Relaxed structures from a DFT study of Os on W's site in free-standing monolayer 2H-WSe2

They can include metastable forms and reference structures, such as a clean host or a free molecule. Learned potentials proposed many of the starting structures, and made any amorphous part.

A slab (OsSe72W35, charge +2), relaxed in r2SCAN+rVV10:
108
Lattice="19.7951 0 0 -9.8975 17.143 0 0 0 19" pbc="T T F"
Se 3.3 1.904 7.833
Se 6.599 1.906 7.833
Se 9.897 1.907 7.832
Se 13.195 1.907 7.832
Se 16.496 1.906 7.832
Se -1.648 4.769 7.829
Se 1.647 4.77 7.829
Se 4.95 4.761 7.833
Se 8.248 4.762 7.833
Se 11.545 4.762 7.833
Se 14.843 4.762 7.832
Se -3.302 7.617 7.835
Se -0.001 7.622 7.834
Se 3.301 7.617 7.835
Se 6.6 7.617 7.832
Se 9.897 7.617 7.833
Se 13.194 7.618 7.832
Se -4.951 10.475 7.834
Se -1.65 10.475 7.834
Se 1.651 10.476 7.834
Se 4.951 10.475 7.834
Se 8.249 10.473 7.832
Se 11.545 10.473 7.832
Se -6.59 13.33 7.828
Se -3.296 13.331 7.833
Se 0.001 13.334 7.833
Se 3.298 13.333 7.833
Se 6.592 13.332 7.827
Se 9.898 13.333 7.831
Se -4.941 16.184 7.827
Se -1.649 16.192 7.834
Se 1.651 16.194 7.834
Se 4.944 16.187 7.827
Se 0.001 1.893 7.861
Se -8.255 16.195 7.861
Se 8.26 16.198 7.862
Os 0.004 0 9.499
W 6.595 0.002 9.5
W 9.898 0.005 9.5
W 13.202 0.004 9.499
W -1.652 2.869 9.5
W 1.653 2.87 9.501
W 4.949 2.857 9.501
W 8.248 2.857 9.5
W 11.546 2.857 9.5
W 14.846 2.857 9.5
W -0.001 5.714 9.501
W 3.3 5.708 9.501
W 6.598 5.714 9.501
W 9.897 5.714 9.5
W 13.196 5.714 9.5
W 16.494 5.708 9.5
W -1.651 8.57 9.501
W 1.65 8.57 9.501
W 4.953 8.569 9.501
W 8.248 8.57 9.5
W 11.546 8.57 9.5
W 14.841 8.569 9.5
W -3.301 11.427 9.5
W 0 11.428 9.5
W 3.302 11.429 9.5
W 6.604 11.431 9.5
W 9.896 11.429 9.499
W 13.19 11.429 9.5
W -8.237 14.276 9.499
W -4.948 14.285 9.5
W -1.649 14.287 9.5
W 1.651 14.288 9.499
W 4.95 14.288 9.499
W 8.239 14.278 9.499
W -6.583 17.137 9.5
W 6.587 17.14 9.499
Se 0.001 1.892 11.139
Se -8.255 16.195 11.139
Se 8.261 16.198 11.137
Se 3.3 1.904 11.168
Se 6.6 1.906 11.168
Se 9.897 1.906 11.168
Se 13.195 1.907 11.168
Se 16.495 1.905 11.168
Se -1.649 4.769 11.172
Se 1.647 4.769 11.173
Se 4.951 4.761 11.169
Se 8.248 4.762 11.167
Se 11.545 4.762 11.167
Se 14.843 4.762 11.168
Se -3.302 7.617 11.166
Se -0.001 7.622 11.168
Se 3.301 7.618 11.166
Se 6.6 7.618 11.169
Se 9.897 7.617 11.167
Se 13.194 7.618 11.168
Se -4.952 10.475 11.166
Se -1.65 10.476 11.167
Se 1.651 10.476 11.167
Se 4.952 10.476 11.166
Se 8.249 10.474 11.168
Se 11.545 10.474 11.167
Se -6.591 13.33 11.171
Se -3.295 13.331 11.167
Se 0.002 13.334 11.167
Se 3.299 13.333 11.166
Se 6.592 13.332 11.171
Se 9.897 13.333 11.168
Se -4.941 16.184 11.173
Se -1.648 16.192 11.166
Se 1.651 16.193 11.165
Se 4.945 16.187 11.171

A slab (OsSe72W35), relaxed in r2SCAN+rVV10:
108
Lattice="19.7951 0 0 -9.8975 17.143 0 0 0 19" pbc="T T F"
Se 3.269 1.903 7.837
Se 6.58 1.9 7.835
Se 9.899 1.899 7.831
Se 13.217 1.9 7.84
Se 16.525 1.903 7.842
Se -0.002 2.033 7.763
Se 8.245 4.749 7.831
Se 11.552 4.749 7.833
Se -1.654 4.807 7.834
Se 1.652 4.806 7.832
Se 4.941 4.76 7.825
Se 14.855 4.759 7.83
Se -3.3 7.636 7.829
Se 3.3 7.637 7.827
Se 6.592 7.605 7.829
Se 9.898 7.598 7.829
Se 13.203 7.604 7.831
Se 0 7.65 7.825
Se 8.237 10.441 7.834
Se 11.558 10.44 7.834
Se -4.952 10.477 7.83
Se -1.651 10.494 7.83
Se 1.652 10.495 7.831
Se 4.953 10.478 7.831
Se 9.897 13.238 7.811
Se -6.603 13.322 7.806
Se -3.313 13.343 7.838
Se 0.001 13.347 7.831
Se 3.314 13.344 7.842
Se 6.602 13.322 7.809
Se -4.991 16.19 7.828
Se -1.662 16.196 7.835
Se 1.665 16.196 7.838
Se 4.992 16.19 7.834
Se -8.374 16.182 7.936
Se 8.372 16.181 7.938
W 9.898 0.001 9.497
Os -0.001 0.328 9.502
W 8.244 2.847 9.495
W 11.552 2.847 9.498
W -1.61 2.901 9.5
W 1.609 2.9 9.497
W 4.926 2.862 9.495
W 14.87 2.862 9.501
W -3.307 5.735 9.498
W 3.307 5.735 9.494
W 6.59 5.701 9.494
W 9.898 5.698 9.495
W 13.205 5.701 9.497
W 0 5.756 9.496
W 8.244 8.541 9.496
W 11.551 8.541 9.497
W -4.948 8.573 9.496
W -1.649 8.59 9.495
W 1.65 8.59 9.495
W 4.949 8.572 9.495
W -6.594 11.43 9.497
W -3.306 11.432 9.496
W 0 11.445 9.496
W 3.307 11.432 9.497
W 6.594 11.43 9.499
W 9.898 11.375 9.499
W 8.279 14.139 9.503
W 11.516 14.139 9.5
W -4.98 14.289 9.497
W -1.653 14.292 9.496
W 1.654 14.292 9.499
W 4.981 14.289 9.502
W -6.627 17.14 9.498
W -3.329 17.137 9.496
W 3.33 17.138 9.501
W 6.628 17.14 9.504
Se -8.371 16.182 11.064
Se 8.373 16.181 11.068
Se 3.271 1.905 11.157
Se 6.58 1.901 11.155
Se 9.897 1.9 11.163
Se 13.214 1.902 11.16
Se 16.525 1.906 11.162
Se 0.001 2.036 11.237
Se 8.243 4.749 11.159
Se -1.652 4.81 11.162
Se 1.654 4.809 11.16
Se 4.941 4.76 11.163
Se 11.551 4.75 11.161
Se 14.855 4.762 11.167
Se -3.299 7.638 11.163
Se 3.299 7.636 11.161
Se 6.592 7.603 11.16
Se 9.897 7.597 11.163
Se 13.204 7.605 11.162
Se 0.001 7.651 11.165
Se 8.237 10.438 11.162
Se 11.56 10.439 11.161
Se -4.951 10.476 11.162
Se -1.651 10.493 11.161
Se 1.651 10.493 11.161
Se 4.951 10.474 11.163
Se 9.899 13.236 11.191
Se -6.6 13.32 11.19
Se -3.312 13.342 11.154
Se -0.001 13.345 11.163
Se 3.312 13.341 11.157
Se 6.601 13.319 11.194
Se -4.989 16.19 11.166
Se -1.663 16.196 11.158
Se 1.662 16.196 11.161
Se 4.99 16.19 11.171

A slab (OsSe72W35, net moment 2 μB), relaxed in r2SCAN+rVV10:
108
Lattice="19.7951 0 0 -9.8975 17.143 0 0 0 19" pbc="T T F"
Se -0.02 1.942 7.842
Se 3.289 1.898 7.839
Se 6.593 1.901 7.836
Se 9.894 1.903 7.834
Se 13.19 1.903 7.837
Se 16.482 1.919 7.831
Se -1.652 4.788 7.823
Se 1.647 4.773 7.832
Se 4.944 4.758 7.836
Se 8.244 4.759 7.836
Se 11.544 4.76 7.835
Se 14.841 4.768 7.835
Se -3.3 7.624 7.835
Se 0.002 7.628 7.836
Se 3.3 7.622 7.835
Se 6.596 7.616 7.835
Se 9.896 7.615 7.835
Se 13.196 7.618 7.834
Se -4.945 10.472 7.835
Se -1.645 10.478 7.835
Se 1.653 10.48 7.834
Se 4.953 10.478 7.836
Se 8.244 10.47 7.837
Se 11.55 10.467 7.835
Se -6.576 13.317 7.822
Se -3.29 13.33 7.836
Se 0.005 13.334 7.833
Se 3.304 13.336 7.841
Se 6.595 13.337 7.815
Se 9.903 13.312 7.83
Se -8.232 16.156 7.848
Se -4.941 16.182 7.832
Se -1.647 16.189 7.835
Se 1.653 16.192 7.836
Se 4.95 16.184 7.814
Se 8.333 16.24 7.935
W 9.898 0 9.5
W 16.434 0.026 9.5
Os 0.153 0.095 9.501
W 1.639 2.876 9.5
W 4.941 2.853 9.5
W 8.244 2.854 9.5
W 11.541 2.856 9.5
W 14.838 2.864 9.5
W 18.1 2.907 9.5
W -3.298 5.721 9.5
W -0.003 5.724 9.5
W 3.297 5.717 9.5
W 6.594 5.711 9.5
W 9.895 5.712 9.5
W 13.193 5.716 9.5
W -4.949 8.57 9.5
W -1.649 8.576 9.5
W 1.653 8.577 9.5
W 4.951 8.572 9.5
W 8.245 8.565 9.5
W 11.547 8.565 9.5
W -6.592 11.425 9.5
W -3.295 11.425 9.5
W 0.005 11.431 9.5
W 3.302 11.427 9.5
W 6.598 11.441 9.5
W 9.9 11.416 9.5
W 8.243 14.22 9.5
W 11.568 14.217 9.5
W -4.943 14.278 9.5
W -1.643 14.285 9.5
W 1.65 14.288 9.5
W 4.962 14.293 9.5
W -6.586 17.124 9.5
W -3.298 17.138 9.5
W 3.31 17.134 9.5
Se 8.333 16.24 11.065
Se -0.02 1.941 11.158
Se 3.289 1.898 11.161
Se 6.593 1.901 11.164
Se 9.894 1.903 11.166
Se 13.19 1.903 11.163
Se 16.482 1.919 11.169
Se -1.652 4.788 11.177
Se 1.647 4.773 11.168
Se 4.944 4.758 11.164
Se 8.244 4.759 11.164
Se 11.544 4.76 11.165
Se 14.841 4.768 11.165
Se -3.3 7.624 11.166
Se 0.002 7.629 11.165
Se 3.3 7.622 11.165
Se 6.596 7.616 11.166
Se 9.896 7.615 11.165
Se 13.196 7.617 11.166
Se -4.945 10.472 11.166
Se -1.645 10.478 11.166
Se 1.653 10.48 11.167
Se 4.953 10.478 11.164
Se 8.244 10.47 11.163
Se 11.55 10.467 11.165
Se -6.577 13.317 11.179
Se -3.291 13.33 11.164
Se 0.005 13.334 11.167
Se 3.304 13.336 11.159
Se 6.595 13.337 11.184
Se 9.903 13.312 11.169
Se -8.232 16.156 11.152
Se -4.941 16.182 11.169
Se -1.647 16.189 11.165
Se 1.653 16.192 11.164
Se 4.95 16.184 11.186

A slab (OsSe72W35), relaxed in r2SCAN+rVV10:
108
Lattice="19.7951 0 0 -9.8975 17.143 0 0 0 19" pbc="T T F"
Se 3.269 1.907 7.837
Se 6.58 1.903 7.833
Se 9.9 1.901 7.825
Se 13.219 1.902 7.835
Se 16.529 1.906 7.839
Se 0.002 2.038 7.761
Se -1.65 4.809 7.835
Se 1.655 4.809 7.835
Se 4.941 4.761 7.827
Se 8.245 4.751 7.829
Se 11.554 4.75 7.828
Se 14.858 4.761 7.826
Se -3.296 7.637 7.826
Se 3.302 7.637 7.829
Se 6.593 7.605 7.829
Se 9.899 7.598 7.825
Se 13.205 7.605 7.826
Se 0.003 7.651 7.825
Se 8.238 10.441 7.829
Se 11.559 10.441 7.827
Se -4.951 10.477 7.823
Se -1.649 10.494 7.825
Se 1.655 10.494 7.827
Se 4.955 10.477 7.828
Se 9.898 13.24 7.804
Se -6.602 13.324 7.798
Se -3.311 13.345 7.83
Se 0.004 13.347 7.823
Se 3.317 13.344 7.835
Se 6.605 13.323 7.803
Se -4.991 16.193 7.823
Se -1.661 16.198 7.827
Se 1.667 16.198 7.83
Se 4.996 16.192 7.827
Se -8.373 16.186 7.931
Se 8.375 16.186 7.934
W 3.271 -0.001 9.495
W 9.9 0.002 9.49
W 16.529 -0.001 9.499
Os 0.002 0.332 9.499
W 8.245 2.847 9.492
W 11.554 2.848 9.492
W -1.607 2.903 9.5
W 1.611 2.902 9.5
W 4.927 2.863 9.495
W 14.872 2.864 9.497
W -3.305 5.737 9.496
W 3.31 5.736 9.498
W 6.592 5.702 9.494
W 9.9 5.699 9.492
W 13.207 5.703 9.493
W 0.002 5.759 9.498
W 8.246 8.542 9.493
W 11.553 8.542 9.49
W -4.947 8.575 9.491
W -1.647 8.592 9.493
W 1.652 8.592 9.495
W 4.951 8.574 9.495
W -6.592 11.432 9.489
W -3.305 11.434 9.488
W 0.002 11.446 9.49
W 3.309 11.433 9.493
W 6.597 11.431 9.494
W 9.9 11.377 9.492
W 8.281 14.142 9.496
W 11.517 14.142 9.493
W -4.979 14.291 9.489
W -1.651 14.294 9.488
W 1.656 14.294 9.49
W 4.984 14.29 9.495
W -3.328 17.139 9.49
W 3.332 17.139 9.494
Se -3.31 13.344 11.145
Se -8.37 16.183 11.061
Se 8.375 16.183 11.063
Se 3.273 1.905 11.157
Se 6.583 1.9 11.152
Se 9.9 1.899 11.157
Se 13.216 1.902 11.154
Se 16.526 1.907 11.158
Se 0.002 2.037 11.239
Se 8.247 4.749 11.157
Se -1.652 4.812 11.162
Se 1.656 4.811 11.163
Se 4.944 4.761 11.165
Se 11.553 4.75 11.156
Se 14.855 4.763 11.164
Se -3.298 7.641 11.16
Se 3.302 7.639 11.163
Se 6.595 7.605 11.159
Se 9.901 7.599 11.159
Se 13.205 7.607 11.156
Se 0.001 7.655 11.166
Se 8.24 10.44 11.156
Se 11.562 10.441 11.154
Se -4.95 10.479 11.155
Se -1.65 10.498 11.155
Se 1.653 10.497 11.158
Se 4.954 10.478 11.16
Se 9.901 13.238 11.184
Se -6.599 13.322 11.182
Se 0.001 13.348 11.155
Se 3.314 13.344 11.15
Se 6.604 13.322 11.187
Se -4.987 16.19 11.16
Se -1.661 16.196 11.15
Se 1.664 16.197 11.152
Se 4.992 16.191 11.164

A slab (OsSe72W35, charge +1, net moment 1 μB), relaxed in r2SCAN+rVV10:
108
Lattice="19.7951 0 0 -9.8975 17.143 0 0 0 19" pbc="T T F"
Se 3.286 1.905 7.837
Se 6.59 1.903 7.836
Se 9.898 1.903 7.833
Se 13.205 1.903 7.836
Se 16.509 1.905 7.837
Se 0 1.976 7.809
Se -1.652 4.792 7.833
Se 1.652 4.791 7.833
Se 4.947 4.761 7.831
Se 8.247 4.755 7.834
Se 11.549 4.755 7.834
Se 14.848 4.761 7.831
Se -3.301 7.628 7.833
Se 0 7.638 7.831
Se 3.301 7.628 7.833
Se 6.597 7.611 7.833
Se 9.898 7.607 7.833
Se 13.198 7.61 7.833
Se -4.951 10.474 7.834
Se -1.651 10.485 7.834
Se 1.651 10.485 7.834
Se 4.951 10.474 7.834
Se 8.244 10.456 7.834
Se 11.552 10.456 7.834
Se -6.59 13.322 7.814
Se -3.303 13.337 7.838
Se 0 13.34 7.833
Se 3.303 13.337 7.838
Se 6.59 13.322 7.814
Se 9.898 13.289 7.824
Se -4.967 16.188 7.83
Se -1.656 16.195 7.836
Se 1.657 16.194 7.836
Se 4.968 16.188 7.83
Se -8.315 16.188 7.9
Se 8.315 16.188 7.9
W 3.293 -0.001 9.5
W 9.898 0.003 9.5
W 16.503 -0.001 9.5
Os 0 0.187 9.5
W -1.631 2.887 9.5
W 1.632 2.887 9.5
W 4.938 2.86 9.5
W 8.246 2.852 9.5
W 11.549 2.852 9.5
W 14.857 2.86 9.5
W -3.305 5.723 9.5
W 0 5.738 9.5
W 3.306 5.723 9.5
W 6.596 5.707 9.5
W 9.898 5.706 9.5
W 13.2 5.707 9.5
W -1.65 8.581 9.5
W 1.651 8.581 9.5
W 4.952 8.57 9.5
W 8.247 8.556 9.5
W 11.549 8.556 9.5
W 14.844 8.57 9.5
W -6.599 11.429 9.5
W -3.303 11.43 9.5
W 0 11.437 9.5
W 3.304 11.43 9.5
W 6.599 11.429 9.5
W 9.898 11.4 9.5
W 8.247 14.198 9.5
W 11.549 14.198 9.5
W -4.964 14.286 9.5
W -1.65 14.29 9.5
W 1.651 14.29 9.5
W 4.965 14.286 9.5
W -3.316 17.141 9.5
W 3.317 17.141 9.5
Se -8.315 16.188 11.1
Se 8.315 16.188 11.1
Se 3.286 1.906 11.163
Se 6.59 1.903 11.163
Se 9.898 1.903 11.167
Se 13.205 1.903 11.163
Se 16.509 1.906 11.163
Se 0 1.976 11.191
Se -1.652 4.792 11.167
Se 1.652 4.792 11.167
Se 4.947 4.761 11.168
Se 8.247 4.755 11.166
Se 11.549 4.755 11.166
Se 14.848 4.761 11.168
Se -3.301 7.628 11.166
Se 0 7.638 11.169
Se 3.301 7.628 11.166
Se 6.597 7.61 11.167
Se 9.898 7.607 11.167
Se 13.198 7.61 11.167
Se -4.951 10.474 11.166
Se -1.651 10.485 11.166
Se 1.651 10.485 11.166
Se 4.951 10.474 11.166
Se 8.244 10.456 11.166
Se 11.552 10.456 11.166
Se -6.59 13.322 11.186
Se -3.303 13.337 11.162
Se 0 13.34 11.167
Se 3.303 13.337 11.162
Se 6.59 13.322 11.186
Se 9.898 13.289 11.176
Se -4.967 16.188 11.17
Se -1.656 16.195 11.163
Se 1.656 16.194 11.163
Se 4.968 16.188 11.17

A slab (OsSe72W35, charge +2), relaxed in HSE06:
108
Lattice="19.7233 0 0 -9.8616 17.0809 0 0 0 19" pbc="T T F"
Se 3.288 1.897 7.835
Se 6.576 1.9 7.835
Se 9.863 1.9 7.835
Se 13.148 1.899 7.836
Se 16.436 1.897 7.836
Se 4.934 4.745 7.834
Se 8.22 4.745 7.835
Se 11.505 4.745 7.836
Se 14.791 4.744 7.835
Se -1.642 4.752 7.831
Se 1.643 4.751 7.83
Se -3.289 7.59 7.837
Se 0.001 7.594 7.835
Se 3.29 7.59 7.837
Se 6.578 7.591 7.835
Se 9.863 7.591 7.836
Se 13.147 7.59 7.835
Se -4.933 10.437 7.837
Se -1.644 10.438 7.836
Se 1.645 10.438 7.836
Se 4.934 10.437 7.837
Se 8.22 10.437 7.836
Se 11.505 10.437 7.836
Se -6.567 13.283 7.833
Se -3.285 13.284 7.837
Se 0 13.286 7.837
Se 3.285 13.283 7.837
Se 6.567 13.282 7.833
Se 9.861 13.285 7.837
Se -4.924 16.127 7.831
Se -1.643 16.134 7.837
Se 1.644 16.134 7.838
Se 4.925 16.126 7.833
Se -0.001 1.883 7.864
Se -8.23 16.138 7.866
Se 8.23 16.138 7.866
Os 0 0 9.501
W 6.57 0.003 9.499
W 9.862 0.005 9.5
W 13.154 0.003 9.501
W 4.931 2.847 9.499
W 8.219 2.847 9.499
W 11.506 2.847 9.5
W 14.794 2.846 9.5
W -1.643 2.857 9.5
W 1.643 2.857 9.499
W 0.001 5.693 9.499
W 3.289 5.687 9.499
W 6.576 5.693 9.499
W 9.862 5.694 9.499
W 13.149 5.693 9.5
W 16.436 5.687 9.499
W -1.644 8.539 9.499
W 1.645 8.539 9.499
W 4.936 8.538 9.499
W 8.22 8.54 9.5
W 11.505 8.54 9.5
W 14.789 8.538 9.499
W -3.289 11.386 9.5
W 0 11.387 9.499
W 3.289 11.386 9.5
W 6.58 11.389 9.501
W 9.862 11.389 9.501
W 13.145 11.389 9.5
W -8.209 14.229 9.501
W -4.93 14.235 9.5
W -1.644 14.236 9.5
W 1.644 14.235 9.5
W 4.931 14.233 9.501
W 8.209 14.228 9.502
W -6.564 17.075 9.5
W 6.565 17.075 9.501
Se 0 1.884 11.136
Se -8.229 16.139 11.136
Se 8.23 16.139 11.136
Se 3.288 1.899 11.163
Se 6.576 1.9 11.163
Se 9.862 1.9 11.165
Se 13.148 1.9 11.165
Se 16.436 1.898 11.165
Se 4.934 4.745 11.163
Se 8.22 4.745 11.163
Se 11.505 4.745 11.164
Se 14.791 4.745 11.164
Se -1.641 4.753 11.167
Se 1.643 4.751 11.167
Se -3.289 7.59 11.162
Se 0.001 7.594 11.162
Se 3.29 7.589 11.161
Se 6.577 7.59 11.164
Se 9.862 7.59 11.164
Se 13.148 7.59 11.165
Se -4.932 10.436 11.162
Se -1.644 10.437 11.162
Se 1.644 10.437 11.163
Se 4.933 10.436 11.163
Se 8.22 10.436 11.165
Se 11.505 10.436 11.164
Se -6.567 13.283 11.169
Se -3.284 13.283 11.163
Se 0 13.285 11.163
Se 3.284 13.283 11.164
Se 6.567 13.282 11.17
Se 9.861 13.284 11.166
Se -4.924 16.127 11.169
Se -1.643 16.135 11.162
Se 1.643 16.134 11.163
Se 4.925 16.126 11.17

A slab (OsSe72W35, net moment 2 μB), relaxed in HSE06:
108
Lattice="19.7233 0 0 -9.8616 17.0809 0 0 0 19" pbc="T T F"
Se -0.023 1.935 7.849
Se 3.276 1.891 7.843
Se 6.568 1.894 7.84
Se 9.856 1.896 7.838
Se 13.14 1.896 7.841
Se 16.42 1.915 7.835
Se 4.925 4.741 7.84
Se 8.212 4.742 7.839
Se 11.5 4.743 7.839
Se -1.649 4.774 7.826
Se 1.64 4.758 7.835
Se 14.784 4.752 7.838
Se -3.29 7.597 7.838
Se 0 7.602 7.839
Se 3.287 7.595 7.839
Se 6.57 7.588 7.838
Se 9.858 7.588 7.839
Se 13.146 7.59 7.838
Se -4.927 10.433 7.838
Se -1.64 10.44 7.838
Se 1.646 10.442 7.837
Se 4.933 10.44 7.839
Se 8.212 10.432 7.841
Se 11.507 10.428 7.839
Se -6.552 13.266 7.826
Se -3.279 13.28 7.839
Se 0.005 13.285 7.837
Se 3.293 13.288 7.844
Se 6.572 13.29 7.819
Se 9.868 13.262 7.835
Se -4.922 16.122 7.835
Se -1.641 16.13 7.839
Se 1.646 16.133 7.839
Se 4.933 16.127 7.819
Se -8.199 16.094 7.85
Se 8.312 16.187 7.942
W 9.862 0 9.5
W 16.379 0.029 9.5
Os 0.164 0.096 9.5
W 4.922 2.842 9.5
W 8.212 2.843 9.5
W 11.497 2.846 9.5
W 1.631 2.869 9.5
W 14.781 2.855 9.5
W 18.031 2.899 9.5
W -3.29 5.703 9.5
W -0.004 5.704 9.5
W 3.284 5.697 9.5
W 6.568 5.69 9.5
W 9.857 5.691 9.5
W 13.142 5.695 9.5
W -1.646 8.545 9.5
W 1.645 8.547 9.5
W 4.931 8.541 9.5
W 8.213 8.534 9.5
W 11.503 8.534 9.5
W 14.79 8.539 9.5
W -6.568 11.381 9.5
W -3.284 11.383 9.5
W 0.003 11.389 9.5
W 3.289 11.386 9.5
W 6.571 11.398 9.5
W 9.863 11.373 9.5
W -4.924 14.225 9.5
W -1.638 14.232 9.5
W 1.644 14.236 9.5
W 4.945 14.242 9.5
W 8.215 14.171 9.5
W 11.526 14.165 9.5
W -6.561 17.059 9.5
W -3.286 17.076 9.5
W 3.295 17.073 9.5
Se -8.199 16.094 11.15
Se 8.312 16.187 11.058
Se -0.023 1.934 11.151
Se 3.276 1.891 11.157
Se 6.568 1.894 11.161
Se 9.856 1.896 11.162
Se 13.14 1.896 11.159
Se 16.42 1.915 11.165
Se 4.925 4.741 11.161
Se 8.212 4.742 11.161
Se 11.5 4.743 11.162
Se -1.649 4.774 11.174
Se 1.639 4.758 11.165
Se 14.784 4.752 11.162
Se -3.29 7.597 11.163
Se 0 7.601 11.161
Se 3.287 7.595 11.162
Se 6.57 7.588 11.162
Se 9.857 7.588 11.162
Se 13.146 7.59 11.163
Se -4.927 10.433 11.163
Se -1.64 10.44 11.163
Se 1.646 10.442 11.163
Se 4.933 10.441 11.161
Se 8.212 10.432 11.16
Se 11.507 10.428 11.162
Se -6.552 13.266 11.174
Se -3.279 13.28 11.161
Se 0.005 13.285 11.163
Se 3.293 13.288 11.156
Se 6.572 13.29 11.181
Se 9.868 13.262 11.165
Se -4.922 16.122 11.165
Se -1.641 16.13 11.162
Se 1.646 16.133 11.161
Se 4.933 16.127 11.181

A slab (OsSe72W35, charge -1, net moment 1 μB), relaxed in r2SCAN+rVV10:
108
Lattice="19.7951 0 0 -9.8975 17.143 0 0 0 19" pbc="T T F"
Se 3.286 1.905 7.839
Se 6.587 1.9 7.843
Se 9.898 1.899 7.835
Se 13.212 1.894 7.843
Se 0.013 2.043 7.758
Se -1.649 4.801 7.838
Se 1.659 4.806 7.839
Se 4.947 4.764 7.832
Se 8.248 4.754 7.837
Se 11.553 4.75 7.838
Se 14.855 4.755 7.833
Se -3.298 7.632 7.835
Se 0.002 7.648 7.83
Se 3.303 7.639 7.834
Se 6.596 7.613 7.836
Se 9.899 7.606 7.835
Se 13.203 7.608 7.836
Se -4.95 10.475 7.835
Se -1.651 10.489 7.835
Se 1.649 10.49 7.834
Se 4.953 10.484 7.835
Se 8.237 10.454 7.838
Se 11.556 10.452 7.839
Se -6.59 13.319 7.804
Se -3.308 13.338 7.843
Se -0.003 13.34 7.833
Se 3.305 13.337 7.844
Se 6.601 13.338 7.811
Se 9.895 13.267 7.816
Se -4.975 16.188 7.83
Se -1.66 16.191 7.836
Se 1.651 16.19 7.839
Se 4.946 16.17 7.796
Se 16.529 1.898 7.851
Se -8.332 16.169 7.919
Se 8.377 16.242 7.972
Os 0.109 0.329 9.5
W 8.248 2.849 9.5
W 11.551 2.845 9.5
W -1.602 2.899 9.5
W 1.632 2.899 9.5
W 4.934 2.865 9.5
W 14.866 2.857 9.5
W -3.302 5.73 9.5
W 3.312 5.739 9.5
W 6.595 5.708 9.5
W 9.901 5.704 9.5
W 13.205 5.705 9.5
W 0 5.756 9.5
W 11.552 8.549 9.5
W -4.948 8.572 9.5
W -1.648 8.587 9.5
W 1.65 8.589 9.5
W 4.951 8.579 9.5
W 8.247 8.552 9.5
W -6.589 11.436 9.5
W -3.304 11.428 9.5
W -0.001 11.44 9.5
W 3.3 11.428 9.5
W 6.593 11.444 9.5
W 9.894 11.395 9.5
W 11.539 14.139 9.5
W 8.27 14.17 9.5
W -4.972 14.286 9.5
W -1.651 14.289 9.5
W 1.644 14.287 9.5
W 4.967 14.296 9.5
W -6.604 17.137 9.5
W -3.318 17.131 9.5
W -0.007 17.141 9.5
W 3.32 17.119 9.5
W 6.519 17.118 9.5
Se 8.377 16.242 11.029
Se 16.529 1.898 11.149
Se -8.332 16.169 11.081
Se 3.286 1.905 11.161
Se 6.587 1.9 11.157
Se 9.898 1.899 11.165
Se 13.211 1.894 11.157
Se 0.013 2.043 11.242
Se -1.649 4.801 11.162
Se 1.659 4.806 11.161
Se 4.947 4.764 11.167
Se 8.248 4.754 11.162
Se 11.553 4.75 11.162
Se 14.855 4.755 11.166
Se -3.298 7.632 11.165
Se 0.002 7.648 11.17
Se 3.303 7.639 11.165
Se 6.596 7.613 11.164
Se 9.899 7.606 11.165
Se 13.203 7.608 11.164
Se -4.95 10.475 11.165
Se -1.651 10.489 11.165
Se 1.649 10.49 11.166
Se 4.953 10.484 11.164
Se 8.237 10.454 11.162
Se 11.556 10.452 11.161
Se -6.59 13.319 11.196
Se -3.308 13.338 11.157
Se -0.003 13.34 11.167
Se 3.305 13.337 11.156
Se 6.601 13.338 11.189
Se 9.895 13.266 11.184
Se -4.975 16.188 11.17
Se -1.66 16.191 11.164
Se 1.651 16.19 11.161
Se 4.946 16.17 11.204
